Relaxed point defects in Hg2MoSeO6 (Pbcm)

Each is one defect in a periodic cell, named by the atoms that it adds and removes. Nearby atoms may have rearranged, and its site needn't be the most stable one. Unless it was free, the lattice is the bulk crystal's, which may come from another functional.

One interstitial Cu atom (CuHg16Mo8O48Se8, charge -1), loosely relaxed in r2SCAN:
81
Lattice="-6.5494 0 7.1835 6.5494 0 7.1835 0 13.422 0" pbc="T T T"
O -0.295 4.977 0.428
O 0.276 11.082 0.415
Hg 0.423 0.305 1.027
Hg -0.316 7.112 1.817
O -1.515 2.954 1.859
Hg 2.194 0.332 3.029
O 0.574 11.269 3.102
O -0.491 4.952 3.446
Mo 1.567 9.947 3.506
Mo -1.362 3.475 3.66
O 0.415 8.724 3.887
O -2.882 1.928 3.994
O 3.152 8.503 4.069
O -3.458 8.658 4.058
O -0.135 2.4 4.185
O 3.139 2.343 4.371
Hg -2.596 12.606 4.883
Se -4.166 2.061 5.139
Hg 3.684 12.64 5.144
Se -2.27 8.784 5.277
O -4.786 10.64 5.322
O 1.982 10.61 5.3
Hg -3.792 5.743 5.363
O -1.835 7.115 5.384
Se 4.244 8.711 5.364
Hg -0.187 13.38 5.392
O -2.068 3.985 5.479
O 4.64 4.188 5.478
Hg 2.751 5.812 5.484
Hg 0.285 6.486 5.471
O 4.758 7.07 5.458
Se 2.297 2.365 5.858
O 1.792 0.73 5.995
O -3.37 1.883 6.683
O -6.076 8.601 6.706
O 3.174 8.684 6.706
O -3.218 8.887 6.699
O 0.348 8.865 6.754
O -0.647 2.026 6.949
O 3.562 2.218 7.026
Mo -5.096 9.954 7.091
Mo 1.496 10.097 7.096
Mo 5.241 3.634 7.227
Mo -1.641 3.389 7.285
Cu -3.475 0.093 7.385
O 0.481 11.438 7.438
O -0.479 4.606 7.618
O 3.23 11.415 7.591
O -3.505 11.566 7.632
O -3.345 4.686 7.687
O 3.492 4.926 7.773
Se -2.219 11.275 8.783
Hg 2.724 0.823 8.937
Hg -2.74 7.652 8.909
O -4.573 9.321 8.882
O 1.887 9.455 8.918
O -1.847 12.966 8.852
Se 2.316 4.711 8.988
O -4.747 6.428 9.003
Hg -0.288 6.953 8.98
Hg 3.766 7.756 8.96
Se 4.247 11.388 8.952
Hg 0.209 0.303 9.054
O -2.084 2.838 9.076
Se -4.338 4.756 9.086
O 1.821 6.366 9.106
O 4.667 13.04 9.054
O -3.081 11.05 10.228
O -3.185 4.893 10.344
O 0.279 11.295 10.297
O 3.105 11.384 10.289
O 3.284 4.602 10.379
O -0.415 4.591 10.464
Mo 1.38 10.048 10.709
Mo -1.613 3.412 10.834
O 0.316 8.738 11.049
O -0.657 2.037 11.213
O 1.858 0.444 12.153
Hg 0.311 6.428 12.503
Hg -0.361 13.299 12.764
O -0.157 2.493 13.863

One interstitial Cu atom (CuHg16Mo8O48Se8, atomic moments summing to 0.8 μB), loosely relaxed in r2SCAN:
81
Lattice="-6.5494 0 7.1835 6.5494 0 7.1835 0 13.422 0" pbc="T T T"
O -0.337 4.877 0.4
O 0.28 11.11 0.451
Hg 0.313 0.141 1.006
O -1.623 2.863 1.819
Hg -0.283 7.084 1.837
Hg 2.218 1.046 2.593
O 0.485 11.355 3.187
O -0.429 4.847 3.341
Mo -1.363 3.432 3.626
Mo 1.539 10.075 3.591
O 0.448 8.788 3.921
O -2.95 1.929 3.973
O -0.168 2.294 4.095
O -3.463 8.681 4.08
O 3.253 8.732 4.081
O 3.24 2.19 4.239
Hg -2.686 12.539 5.007
Se -4.2 2.112 5.137
Se -2.273 8.795 5.307
O -2.009 3.97 5.423
O 4.632 4.108 5.423
Hg -3.791 5.761 5.351
Hg 0.277 6.501 5.431
O -1.843 7.121 5.38
O -4.746 10.664 5.393
O 1.934 10.684 5.402
Hg -0.224 13.221 5.385
Hg 2.746 5.784 5.455
O 4.721 7.086 5.455
Se 4.242 8.745 5.475
Hg 3.788 12.408 5.468
O 1.869 0.471 5.626
Se 2.333 2.134 5.715
O -3.368 1.949 6.653
O 3.08 8.625 6.733
O -3.21 8.89 6.738
O -6.017 8.609 6.826
O 0.291 8.848 6.785
O -0.59 2.018 6.884
O 3.569 1.991 6.873
Mo -1.574 3.386 7.238
Mo 5.199 3.542 7.218
Mo -5.057 9.985 7.167
Mo 1.435 10.061 7.192
Cu -3.516 0.157 7.367
O -0.407 4.598 7.553
O 0.426 11.399 7.555
O -3.258 4.732 7.651
O 3.396 4.726 7.677
O 3.223 11.313 7.66
O -3.498 11.632 7.684
O -1.857 13.092 8.91
Hg 0.227 0.321 8.99
Hg 2.774 0.822 8.99
O -2.014 2.849 9.034
Se 2.293 4.647 8.984
Se -4.282 4.767 9.028
O 1.84 6.32 9.002
O -4.708 6.438 8.984
Hg -0.271 6.947 8.966
Hg -2.714 7.737 8.995
Hg 3.763 7.67 8.997
O 1.817 9.419 8.992
O -4.496 9.462 8.977
Se 4.245 11.325 9.027
Se -2.32 11.431 8.962
O 4.687 12.98 9.046
O 3.334 4.644 10.331
O -3.162 4.859 10.326
O 3.084 11.398 10.317
O -0.359 4.658 10.417
O 0.296 11.323 10.389
O -3.302 11.467 10.352
Mo -1.526 3.46 10.8
Mo 1.366 10.043 10.786
O -0.534 2.103 11.164
O 0.282 8.771 11.17
O 1.802 0.485 12.205
Hg 0.292 6.459 12.532
Hg -0.345 13.324 12.553
O -0.212 2.372 13.863

One interstitial Cu atom (CuHg16Mo8O48Se8, charge +2, atomic moments summing to 1 μB), loosely relaxed in r2SCAN:
81
Lattice="-6.5494 0 7.1835 6.5494 0 7.1835 0 13.422 0" pbc="T T T"
O -0.298 4.629 0.357
Hg 0.234 0.294 1.78
Hg -0.303 7.053 1.921
O 1.796 6.462 2.091
O -0.569 4.673 3.202
O 0.325 11.405 3.224
Mo -1.502 3.27 3.496
Mo 1.418 10.175 3.686
O -3.053 1.697 3.982
O -0.312 2.129 3.96
O 3.333 2.101 3.97
O 0.356 8.867 4.036
O -3.434 8.414 4.065
O 3.173 8.839 4.203
Hg -4.251 5.404 4.739
Se -4.179 1.88 5.246
O -2.196 3.861 5.232
O 4.786 4.004 5.286
Hg 0.525 6.58 5.299
O -4.646 0.238 5.416
O 1.86 0.458 5.377
Se 2.332 2.126 5.353
Hg 2.935 5.721 5.382
O -1.646 7.035 5.36
Se -2.376 8.637 5.371
Hg -0.249 13.251 5.418
O 4.751 7.26 5.54
O -4.292 10.471 5.505
O 1.789 10.774 5.48
Hg -2.625 12.299 5.453
Hg 3.785 12.577 5.495
Se 4.242 8.901 5.558
O 3.465 2.045 6.642
O -3.155 1.961 6.673
O -0.296 2.453 6.787
O -3.323 8.18 6.764
O 3.124 8.804 6.839
O -6.064 8.785 6.9
O 0.345 8.798 6.871
Cu -2.411 6.367 7.028
Mo 5.215 3.34 7.093
Mo -1.693 3.363 7.053
O -1.033 5.023 7.292
Mo -4.934 10.032 7.316
Mo 1.378 10.11 7.273
O -5.954 11.372 7.54
O 3.51 4.762 7.568
O -3.552 4.857 7.617
O -3.094 11.119 7.716
O 0.266 11.331 7.714
O 3.06 11.488 7.743
Se 2.225 4.598 8.661
Hg 2.757 0.877 8.826
O 1.829 6.282 8.82
Hg 0.256 0.303 8.915
O 4.754 2.664 8.872
O -2.028 2.814 8.855
Hg 3.764 7.615 8.878
Se 4.302 11.341 8.921
Hg -3.821 0.885 9.017
O 4.701 13.031 8.975
O -1.852 13.052 9.009
Se -4.349 4.79 9.142
Hg -0.22 7.014 9.101
O 1.841 9.438 9.059
O -4.615 9.457 9.103
Se -2.217 11.363 9.177
Hg -2.674 7.683 9.535
O 3.119 4.388 10.125
O -0.277 4.535 10.188
O -3.045 4.863 10.25
O 3.429 11.193 10.38
O -3.448 11.526 10.355
O 0.651 11.465 10.63
Mo -1.433 3.36 10.668
Mo 1.577 10.045 10.857
O -0.443 2.005 11
O 0.369 8.897 11.278
Hg -0.237 13.097 12.607
Hg 0.345 6.717 12.81
O -0.237 2.102 13.857

One interstitial Cu atom (CuHg16Mo8O48Se8, charge +3), loosely relaxed in HSE06:
81
Lattice="-6.5494 0 7.1835 6.5494 0 7.1835 0 13.422 0" pbc="T T T"
O -0.326 4.541 0.468
Hg 0.496 13.37 1.634
Hg -0.223 6.986 1.767
O 0.481 11.377 3.146
O -0.451 4.552 3.336
Mo 1.552 10.097 3.532
Mo -1.535 3.307 3.645
O 0.482 8.837 3.839
O -0.482 2.007 4.033
O -3.459 8.558 4.016
O 3.269 8.82 3.995
O -3.198 1.805 4.104
O 3.172 2.179 4.128
Hg -2.858 12.418 4.836
Se -4.347 1.981 5.311
Se -2.323 8.695 5.274
O -4.509 10.627 5.3
O 1.95 10.701 5.329
O 1.686 0.478 5.43
Hg -3.861 5.743 5.384
Hg 0.239 6.444 5.402
O -1.878 7.044 5.365
O 4.676 7.133 5.383
Se 4.244 8.795 5.392
Se 2.173 2.121 5.532
O -2.054 3.838 5.461
O 4.687 3.998 5.456
Hg 2.744 5.844 5.47
Hg 3.636 12.455 5.468
Hg -0.5 0.072 5.587
O -3.368 1.778 6.746
O 3.356 1.994 6.719
O 3.119 8.716 6.669
O -3.294 8.767 6.686
O 0.323 8.894 6.705
O -6.135 8.905 6.809
O -0.618 1.98 6.913
O 6.121 2.027 6.905
Mo -4.946 10.051 7.093
Mo 1.44 10.082 7.115
Mo 5.106 3.353 7.243
Cu -3.221 13.411 7.184
Mo -1.58 3.372 7.274
O 0.427 11.418 7.432
O -5.883 11.45 7.464
O -0.407 4.531 7.563
O 3.19 11.443 7.649
O -3.115 11.613 7.612
O -3.251 4.627 7.657
O 3.43 4.711 7.712
Se 4.388 11.307 8.819
Hg 2.913 0.973 8.881
Hg 3.819 7.565 8.89
O 1.845 9.443 8.906
O -4.46 9.566 8.901
O 4.871 12.948 8.929
O 4.61 2.716 9.031
Se 2.313 4.624 8.992
O 1.883 6.287 9.015
O -4.658 6.374 8.964
Hg -0.22 6.944 8.964
Hg -2.678 7.691 8.969
Hg 0.497 0.189 9.075
O -2.018 2.794 9.064
Se -4.225 4.722 9.07
Se -2.169 11.434 9.074
O -1.639 13.056 9.063
Hg -3.72 1.021 9.515
O 3.408 11.235 10.24
O -3.093 4.859 10.329
O -3.341 11.6 10.261
O -0.327 4.62 10.427
O 3.297 4.587 10.385
O 0.526 11.336 10.386
Mo 1.482 9.967 10.707
Mo -1.478 3.461 10.841
O 0.322 8.821 11.126
O -0.507 2.109 11.176
O 1.645 0.371 12.491
Hg -0.497 13.247 12.499
Hg 0.229 6.481 12.595

One interstitial Cu atom (CuHg16Mo8O48Se8, charge +2, atomic moments summing to 1 μB), relaxed in HSE06:
81
Lattice="-6.5494 0 7.1835 6.5494 0 7.1835 0 13.422 0" pbc="T T T"
Hg 0.241 0.287 1.787
Hg -0.307 7.063 1.916
O 1.789 6.465 2.074
O -0.642 4.676 3.205
O 0.371 11.384 3.231
Mo -1.541 3.276 3.493
Mo 1.459 10.178 3.693
O -3.068 1.696 3.985
O 3.302 2.112 3.97
O -0.341 2.177 3.954
O 0.41 8.885 4.033
O -3.409 8.412 4.083
O 3.21 8.851 4.21
Hg -4.302 5.344 4.727
Se -4.176 1.873 5.249
O -2.24 3.853 5.233
O 4.744 3.995 5.281
Hg 0.539 6.573 5.3
O -4.65 0.249 5.415
O 1.861 0.466 5.366
Se 2.322 2.121 5.352
Hg 2.943 5.711 5.375
O -1.62 7.048 5.371
Se -2.355 8.629 5.376
Hg -0.244 13.25 5.405
O 4.75 7.271 5.546
O -4.262 10.471 5.514
O 1.829 10.763 5.485
Hg -2.622 12.283 5.455
Hg 3.791 12.575 5.485
Se 4.253 8.9 5.569
O 3.444 2.037 6.631
O -3.169 1.951 6.663
O -0.342 2.463 6.778
O -3.288 8.173 6.758
O 3.149 8.801 6.841
O -6.009 8.791 6.91
O 0.394 8.821 6.88
Cu -2.428 6.342 6.999
Mo 5.175 3.338 7.093
Mo -1.721 3.36 7.05
O -1.056 4.997 7.275
Mo -4.9 10.03 7.32
Mo 1.418 10.112 7.281
O 6.197 4.612 7.528
O -5.925 11.339 7.537
O 3.47 4.747 7.568
O -3.577 4.862 7.616
O -3.083 11.146 7.728
O 0.313 11.315 7.712
O 3.097 11.479 7.754
Se 2.198 4.597 8.656
Hg 2.768 0.872 8.841
O -2.055 2.822 8.843
O 1.82 6.268 8.823
Hg 0.263 0.298 8.926
O 4.725 2.678 8.871
Hg 3.758 7.618 8.898
Se 4.318 11.345 8.932
Hg -3.821 0.906 9.013
O 4.709 13.021 8.987
O -1.848 13.06 9.017
Se -4.363 4.807 9.13
Hg -0.227 6.991 9.092
O -4.572 9.474 9.107
O 1.873 9.451 9.067
Se -2.209 11.385 9.173
Hg -2.675 7.708 9.544
O 3.069 4.363 10.113
O -0.323 4.516 10.196
O -3.073 4.862 10.232
O 3.458 11.186 10.382
O -3.416 11.529 10.359
O 0.701 11.447 10.642
Mo -1.475 3.363 10.666
Mo 1.614 10.044 10.863
O -0.497 2.024 10.986
O 0.412 8.921 11.283
Hg -0.239 13.106 12.609
Hg 0.33 6.739 12.795
O -0.28 2.124 13.86

One interstitial Cu atom (CuHg16Mo8O48Se8, charge +1), loosely relaxed in HSE06:
81
Lattice="-6.5494 0 7.1835 6.5494 0 7.1835 0 13.422 0" pbc="T T T"
Hg 0.257 0.261 1.763
Hg -0.293 6.975 1.841
O -0.443 4.581 3.205
O 0.379 11.367 3.232
Mo -1.502 3.304 3.544
Mo 1.467 10.131 3.621
O -0.423 2.056 3.928
O -3.198 1.908 4.01
O 3.349 1.97 4.034
O 0.416 8.855 4.004
O -3.322 8.614 4.136
O 3.197 8.74 4.069
Hg -3.868 5.642 5.134
Se -4.263 1.99 5.318
O -2.01 3.885 5.333
O 4.591 3.976 5.344
Hg 0.391 6.547 5.339
O -4.713 0.34 5.38
O 1.843 0.357 5.369
Se 2.288 2.017 5.357
Hg 2.808 5.691 5.371
O 4.741 7.126 5.357
Se 4.285 8.775 5.395
O -4.582 10.648 5.39
O 1.937 10.707 5.403
Hg -2.737 12.451 5.425
Hg 3.799 12.48 5.379
Hg -0.261 13.137 5.373
Se -2.283 8.731 5.462
O -1.805 7.053 5.564
O -3.217 1.98 6.68
O 3.343 1.997 6.689
O 3.236 8.727 6.712
O -0.399 2.045 6.78
O 6.134 2.122 6.753
O -3.314 8.738 6.8
O -6.1 8.786 6.805
O 0.477 8.801 6.836
Mo -1.554 3.219 7.112
Mo 5.048 3.357 7.144
Mo -5.041 10.049 7.213
Mo 1.525 10.082 7.208
O -0.562 4.597 7.444
O 6.1 4.631 7.522
Cu -1.769 6.209 7.504
O -6.127 11.307 7.531
O 3.345 4.747 7.625
O -3.275 4.78 7.622
O 0.426 11.306 7.598
O -3.376 11.465 7.667
O 3.199 11.454 7.663
Hg 2.743 0.937 8.907
O -1.987 2.722 8.92
O 4.61 2.731 8.931
Se 2.266 4.724 8.926
Hg 0.271 0.231 8.988
Hg -3.823 0.956 9.004
Se -4.318 4.708 8.973
O 1.884 6.394 8.992
Hg 3.817 7.736 8.972
O -4.639 9.492 9.014
O 2.013 9.453 8.983
Se -2.322 11.412 8.994
Se 4.273 11.388 8.976
O 4.704 13.048 9.001
O -1.847 13.059 9.006
O -4.746 6.364 9.061
Hg -0.171 7.213 9.204
Hg -2.788 7.736 9.261
O -0.474 4.617 10.318
O -3.235 4.7 10.276
O 3.324 4.666 10.267
O 3.239 11.38 10.331
O -3.385 11.466 10.322
O 0.456 11.288 10.416
Mo -1.521 3.356 10.727
Mo 1.561 10.072 10.799
O -0.433 2.115 11.095
O 0.502 8.744 11.068
Hg -0.272 13.152 12.577
Hg 0.29 6.506 12.665

One interstitial Cu atom (CuHg16Mo8O48Se8, charge -1), relaxed in HSE06:
81
Lattice="-6.5494 0 7.1835 6.5494 0 7.1835 0 13.422 0" pbc="T T T"
O -0.361 4.973 0.418
O 0.337 11.057 0.409
Hg 0.406 0.317 1.095
Hg -0.323 7.099 1.818
O -1.563 2.975 1.852
Hg 2.253 0.349 3.036
O 0.613 11.243 3.106
O -0.536 4.942 3.436
Mo 1.608 9.947 3.508
Mo -1.399 3.486 3.647
O 0.475 8.737 3.888
O -2.915 1.954 3.981
O 3.193 8.515 4.078
O -3.418 8.663 4.06
O -0.181 2.425 4.156
O 3.076 2.373 4.372
Hg -2.587 12.601 4.843
Se -4.185 2.056 5.123
Hg 3.726 12.651 5.125
Se -2.252 8.774 5.281
O -4.741 10.617 5.322
O 2.008 10.597 5.302
Hg -3.783 5.725 5.361
O -1.821 7.12 5.375
Se 4.263 8.711 5.374
Hg -0.215 13.412 5.424
O -2.085 3.987 5.475
O 4.601 4.181 5.475
Hg 2.771 5.811 5.474
Hg 0.294 6.498 5.459
O 4.77 7.083 5.467
Se 2.26 2.377 5.858
O 1.756 0.759 5.975
O -3.405 1.918 6.652
O -6.023 8.614 6.71
O 3.199 8.691 6.703
O -3.192 8.867 6.692
O 0.388 8.889 6.765
O -0.703 2.039 6.951
O 3.52 2.223 7.009
Mo -5.048 9.945 7.091
Mo 1.531 10.101 7.092
Mo 5.195 3.64 7.218
Mo -1.679 3.39 7.278
Cu -3.467 0.117 7.394
O 0.526 11.424 7.431
O -0.518 4.573 7.619
O 3.253 11.414 7.594
O -3.457 11.545 7.627
O -3.365 4.691 7.693
O 3.443 4.915 7.772
Se -2.203 11.259 8.78
Hg 2.726 0.85 8.922
Hg -2.76 7.65 8.92
O -4.54 9.317 8.884
O 1.922 9.469 8.92
Se 4.253 11.4 8.946
O -1.81 12.922 8.88
Se 2.292 4.721 8.993
O -4.762 6.411 9.002
Hg -0.301 6.941 8.984
Hg 3.753 7.765 8.962
Hg 0.226 0.276 9.069
O -2.123 2.842 9.071
Se -4.353 4.753 9.079
O 1.806 6.364 9.102
O 4.646 13.044 9.052
O -3.06 11.034 10.213
O -3.22 4.883 10.336
O 0.327 11.264 10.321
O 3.134 11.38 10.279
O 3.258 4.615 10.371
O -0.46 4.544 10.466
Mo 1.419 10.033 10.713
Mo -1.66 3.399 10.826
O 0.366 8.741 11.05
O -0.736 2.033 11.216
O 1.879 0.44 12.144
Hg 0.32 6.435 12.519
Hg -0.319 13.281 12.862
O -0.205 2.524 13.873

One interstitial Cu atom (CuHg16Mo8O48Se8, atomic moments summing to 0.7 μB), relaxed in HSE06:
81
Lattice="-6.5494 0 7.1835 6.5494 0 7.1835 0 13.422 0" pbc="T T T"
O 0.337 11.087 0.446
Hg 0.286 0.145 1.016
O -1.648 2.882 1.814
Hg -0.293 7.081 1.833
Hg 2.184 1.045 2.607
O 0.515 11.321 3.2
O -0.459 4.828 3.342
Mo -1.392 3.435 3.622
Mo 1.576 10.072 3.592
O 0.507 8.792 3.911
O -2.973 1.942 3.962
O -0.211 2.311 4.086
O -3.435 8.674 4.088
O 3.292 8.733 4.086
O 3.187 2.196 4.244
Hg -2.674 12.534 4.973
Se -4.211 2.101 5.124
Hg -3.785 5.748 5.349
Se -2.254 8.783 5.304
O -2.026 3.967 5.42
O 4.579 4.102 5.423
Hg 0.289 6.503 5.421
O -1.829 7.123 5.37
O -4.702 10.645 5.391
O 1.97 10.669 5.4
Hg 3.793 12.398 5.448
Hg -0.243 13.255 5.399
Hg 2.751 5.781 5.452
O 4.733 7.09 5.464
Se 4.261 8.736 5.476
O 1.848 0.485 5.624
Se 2.311 2.132 5.719
O -3.395 1.966 6.628
O 3.113 8.63 6.728
O -3.167 8.888 6.731
O -5.952 8.623 6.837
O 0.34 8.866 6.779
O -0.642 2.026 6.895
O 3.542 1.988 6.866
Mo -1.606 3.386 7.235
Mo 5.159 3.548 7.215
Mo -5.008 9.987 7.167
Mo 1.468 10.062 7.189
Cu -3.51 0.173 7.375
O 0.46 11.377 7.541
O -0.436 4.564 7.551
O 6.149 4.877 7.577
O -3.267 4.747 7.655
O 3.354 4.72 7.687
O 3.234 11.319 7.661
O -3.451 11.633 7.688
O -1.831 13.075 8.949
Hg 0.246 0.309 8.996
Hg 2.762 0.833 8.978
O -2.048 2.87 9.032
Se 2.278 4.66 8.998
Se -4.291 4.777 9.015
O 1.83 6.319 9.013
O -4.718 6.432 8.98
Hg -0.285 6.936 8.972
Hg -2.717 7.746 8.998
Hg 3.76 7.676 9
O 1.847 9.434 8.99
O -4.451 9.469 8.977
Se 4.244 11.33 9.017
Se -2.307 11.437 8.969
O 4.664 12.974 9.047
O 3.318 4.655 10.328
O -3.2 4.853 10.319
O 3.111 11.384 10.313
O -3.292 11.465 10.344
O -0.404 4.628 10.426
O 0.337 11.293 10.408
Mo -1.571 3.458 10.796
Mo 1.4 10.033 10.79
O -0.605 2.112 11.162
O 0.327 8.778 11.168
O 1.812 0.482 12.193
Hg 0.303 6.462 12.544
Hg -0.336 13.322 12.604
O -0.249 2.418 13.864

One interstitial N atom (Hg16Mo8NO48Se8, charge -3), loosely relaxed in r2SCAN:
81
Lattice="-6.5494 0 7.1835 6.5494 0 7.1835 0 13.422 0" pbc="T T T"
Hg -0.057 7.113 1.61
Hg 0.363 0.186 2.273
O -0.476 4.766 3.167
O 0.07 10.973 3.171
Mo 1.37 9.933 3.547
Mo -1.574 3.533 3.631
O 0.494 8.502 3.942
O -0.524 2.239 4.024
O -3.301 8.749 3.968
O 3.232 8.785 3.963
O -3.362 2.191 4.067
O 3.726 1.751 4.254
Hg -0.229 13.217 5.042
Se 2.374 2.005 5.266
Hg 2.728 5.6 5.271
O 4.673 7.085 5.282
Se -2.263 8.743 5.331
O 1.72 10.627 5.317
O -4.544 10.767 5.314
O 4.602 4.047 5.427
O -1.85 4.083 5.442
Hg 0.269 6.395 5.358
O -1.868 7.066 5.417
Se 4.215 8.75 5.356
Hg -2.672 12.434 5.372
Hg 3.875 12.471 5.351
O 1.919 0.34 5.453
O -4.641 0.407 5.525
Se -4.118 2.067 5.599
Hg -3.934 5.778 6.081
O -2.755 1.794 6.578
O 3.099 8.664 6.641
O -3.361 8.769 6.644
O -0.147 2.211 6.719
O 5.915 2.012 6.837
O 3.117 2.231 6.79
O 0.344 8.69 6.784
Mo 1.361 10.042 7.128
Mo -5.031 10.127 7.127
Mo -1.283 3.417 7.198
Mo 4.981 3.391 7.226
O -0.282 4.777 7.545
O 0.214 11.262 7.531
O 3.003 11.405 7.463
O -6.02 11.488 7.468
O 6.163 4.57 7.591
O -3.091 4.399 7.681
O 3.378 4.896 7.706
O -3.272 11.425 7.663
O -4.645 6.574 8.51
O 4.531 13.086 8.681
N -4.788 2.426 8.803
Se 4.133 11.451 8.778
O -4.685 9.518 8.915
O 1.839 9.485 8.921
Hg 0.358 0.176 8.999
Hg -3.407 0.901 8.974
Hg 2.741 1.133 9.015
O -1.476 2.731 9.012
O 4.458 2.822 9.025
Se -4.366 4.044 8.989
Se 2.284 4.832 9.025
O 1.86 6.515 9.002
Hg -0.246 7.16 9.038
Hg -2.785 7.337 8.963
Hg 3.964 7.595 8.966
Se -2.377 11.267 9.097
O -1.787 12.907 9.137
O 3.113 11.475 10.163
O -3.214 4.294 10.345
O -3.559 11.483 10.318
O 3.302 4.891 10.383
O 0.354 11.34 10.388
O -0.405 4.8 10.5
Mo 1.514 10.113 10.727
Mo -1.363 3.401 10.813
O 0.478 8.802 11.156
O -0.189 2.243 11.327
Hg 0.273 6.502 12.493
Hg -0.213 13.239 12.653
O 0.356 8.947 13.881

One interstitial N atom (Hg16Mo8NO48Se8, charge -1), loosely relaxed in r2SCAN:
81
Lattice="-6.5494 0 7.1835 6.5494 0 7.1835 0 13.422 0" pbc="T T T"
O -0.32 4.581 0.401
Hg -0.337 6.933 1.569
Hg 0.363 0.219 1.832
O -0.447 4.7 3.248
O 0.416 11.649 3.255
Mo -1.47 3.369 3.61
Mo 1.548 10.307 3.574
O 3.272 8.857 3.928
N 0.395 9.065 3.901
O -3.132 1.952 4.044
O -0.336 2.145 4.01
O -0.405 8.097 3.955
O 3.383 2.042 4.108
O -3.403 8.481 4.134
O 4.689 7.099 5.214
O -4.698 0.343 5.336
Se 4.289 8.794 5.291
O -4.566 10.638 5.34
Hg -0.25 13.171 5.342
O 1.861 0.414 5.441
Se -4.221 2.003 5.364
Se 2.303 2.076 5.44
O -1.942 3.958 5.418
O 4.676 4 5.417
Hg -3.888 5.698 5.448
Hg 2.736 5.836 5.433
O 2.069 10.843 5.445
Hg -2.706 12.415 5.401
Hg 3.828 12.427 5.416
Hg 0.196 6.304 5.543
Se -2.363 8.609 5.484
O -1.956 6.935 5.736
O 3.178 8.679 6.586
O -3.155 1.936 6.7
O 3.373 2.029 6.778
O 6.149 2.049 6.785
O -3.496 8.658 6.79
O 0.446 8.842 6.754
O -0.384 2.096 6.866
Mo -1.516 3.336 7.211
Mo 5.103 3.34 7.203
Mo -5.11 10.08 7.175
Mo 1.55 10.089 7.155
O -6.108 11.464 7.453
O -0.474 4.644 7.604
O 0.483 11.363 7.586
O -3.318 11.458 7.567
O -3.272 4.652 7.666
O 3.427 4.749 7.692
O 3.31 11.372 7.699
O -1.776 13.117 8.848
Hg 0.328 0.268 8.929
Hg -2.778 7.681 8.937
Hg 3.776 7.702 8.893
O 1.999 9.392 8.947
O -4.691 9.552 8.909
Se -2.265 11.458 8.908
Hg 2.822 0.843 9.009
Hg -3.773 1.058 9.004
O -1.957 2.729 9.014
O 4.682 2.739 9.005
Se -4.296 4.691 9.04
Se 2.301 4.658 8.982
O 1.819 6.317 8.991
O -4.742 6.365 8.975
Hg -0.289 6.992 8.998
Se 4.41 11.332 9.005
O 4.773 13.035 9.023
O -3.354 11.619 10.213
O -3.179 4.781 10.33
O 0.515 11.325 10.342
O -0.414 4.657 10.388
O 3.316 4.682 10.358
O 3.359 11.272 10.355
Mo -1.479 3.377 10.806
Mo 1.548 10.024 10.759
O 0.41 8.78 11.099
O -0.369 2.117 11.151
Hg 0.232 6.462 12.521
Hg -0.276 13.179 12.535
O 0.28 8.875 13.936

One interstitial N atom (Hg16Mo8NO48Se8, charge +1, atomic moments summing to 1.6 μB), loosely relaxed in r2SCAN:
81
Lattice="-6.5494 0 7.1835 6.5494 0 7.1835 0 13.422 0" pbc="T T T"
O -0.331 4.553 0.389
Hg -0.394 6.802 1.438
Hg 0.293 0.337 1.779
O -0.444 4.706 3.239
O 0.582 11.602 3.21
Mo 1.815 10.455 3.528
Mo -1.462 3.382 3.618
O -0.079 7.997 3.78
N 0.483 9.043 3.907
O -0.327 2.153 4.007
O 3.246 8.835 3.994
O -3.117 1.955 4.082
O 3.3 2.063 4.1
O -3.408 8.554 4.096
O -4.686 0.341 5.324
O 4.672 7.085 5.292
Se 4.315 8.784 5.335
Hg -2.726 12.477 5.277
Se -4.257 2.023 5.355
O -1.927 3.966 5.427
O 4.653 3.977 5.422
Hg -3.866 5.684 5.438
Hg 2.729 5.832 5.42
Se -2.359 8.634 5.444
O -4.642 10.649 5.357
O 2.055 10.834 5.381
Hg -0.28 13.217 5.408
O 1.829 0.411 5.453
Se 2.258 2.09 5.453
O -1.929 6.962 5.583
Hg 3.835 12.654 5.608
Hg 0.188 6.193 5.678
O 0.484 8.86 6.626
O -3.246 1.992 6.729
O 3.24 8.767 6.657
O 3.365 2.002 6.758
O 6.122 2.015 6.806
O -3.446 8.683 6.769
O -0.471 2.026 6.866
O -6.219 8.856 6.862
Mo -1.546 3.316 7.223
Mo 5.078 3.318 7.2
Mo -5.083 10.099 7.159
Mo 1.549 10.083 7.164
O -6.096 11.435 7.531
O 0.463 11.357 7.54
O -0.445 4.578 7.622
O -3.293 11.455 7.554
O -3.224 4.707 7.675
O 3.396 4.713 7.69
O 3.24 11.444 7.698
Se -2.158 11.458 8.803
O -1.764 13.12 8.807
Hg 0.343 0.32 8.949
Hg -2.783 7.628 8.949
Hg 3.74 7.624 8.939
O 1.917 9.402 8.937
Hg -3.8 1.026 9.008
O -2.011 2.72 9.02
O 4.665 2.72 9.014
Se 2.287 4.629 8.995
Se -4.282 4.693 9.029
O 1.793 6.291 8.999
O -4.764 6.355 8.961
Hg -0.312 6.938 9.022
O -4.584 9.59 8.987
Se 4.328 11.367 9.011
Hg 2.826 0.971 9.062
O 4.748 13.046 9.071
O -3.213 11.561 10.222
O -3.189 4.802 10.342
O 3.252 11.317 10.342
O -0.424 4.624 10.403
O 3.319 4.676 10.358
O 0.415 11.296 10.354
Mo -1.514 3.36 10.809
Mo 1.483 10.018 10.753
O -0.436 2.07 11.146
O 0.388 8.753 11.122
Hg 0.216 6.392 12.502
Hg -0.22 13.15 12.509
